Crystal record: Cs2NaCrI6 (P-3m1)

This crystal was modelled from Cs2NaVI6 (P-3m1; itself a constructed crystal) by replacing V by Cr.

Structure relaxed by r2SCAN in the program VASP. Also run on that structure: the hybrid HSE06 (VASP). Relaxed separately: PBEsol (VASP).

Computing times, on virtual CPUs of a shared Intel Xeon server
Method | k-points | One run
r2SCAN (VASP) | 5×5×5 | not given
r2SCAN (GPAW) | 5×5×5 | 12 min on 8 CPUs
PBEsol (VASP) | 5×5×5 | not given
MN15-L (VASP) | 5×5×5 | not given
LAK (VASP) | 5×5×5 | not given
HSE06 (VASP) | 3×3×3 | not given
PBEsol+DMFT (w2dynamics) | 4×6×6 | not given
One run is the wall time to compute the 10-atom cell from scratch, at fixed geometry with those k-points, plus any analysis of its bands, orbitals and charges, which differs between methods. DMFT's k-points and times are for primitive cells, which can have fewer atoms, and one run covers its bands and all the iterations of its loop.

Spin-orbit coupling is left out of the properties listed below, though the crystal holds I. The formation energy's elemental references include the I2 molecule. The spins were started parallel, and another order may lie lower.

data_Cs2NaCrI6
_symmetry_space_group_name_H-M 'P-3m1'
_symmetry_Int_Tables_number 164
_cell_length_a 8.214
_cell_length_b 8.214
_cell_length_c 7.43
_cell_angle_alpha 90
_cell_angle_beta 90
_cell_angle_gamma 120
loop_
_atom_site_label
_atom_site_fract_x
_atom_site_fract_y
_atom_site_fract_z
Na1 0 0 0
Cr1 0 0 0.5
I1 0.3205 0.1603 0.2856
Cs1 0.3333 0.6667 0.2873

Property | Method and value
Band gap (eV) | r2SCAN gives 1.28, HSE06 gives 1.95, PBEsol gives 1.18
Formation energy (eV/atom) | r2SCAN gives −1.423, PBEsol gives −1.216
Spin moment per atom (μB) | r2SCAN gives 0.30, HSE06 gives 0.30, PBEsol gives 0.30
Volume per atom (Å³) | r2SCAN gives 43.42, PBEsol gives 41.48
Harmonic-mean hole mass (m_e) | r2SCAN gives 1.12, PBEsol gives 0.98

In r2SCAN the valence edge is mainly I p; the conduction edge is mainly Cr d. Local-orbital LDA in the program SIESTA disagrees on the volume per atom, giving 37.69 Å³. The machine-learned potential PET-OMat-S disagrees on the volume per atom, giving 46.58 Å³. Dynamical mean-field theory (PBEsol+DMFT in w2dynamics; U = 5.7 eV and J = 0.7 eV on Cr d; a static U of 3 eV on I p) describes the paramagnet at 600 K. Such results depend on U and J, and a gap is typically 0.6 eV off. The paramagnet is an insulator, whose states are 14% Cr d just below the gap and 45% just above. It has a gap of about 1.5 eV and unscreened d moments of up to 3.4 μB.

At 0 K, the machine-learned potential PET-OMat-S finds it unstable against strain.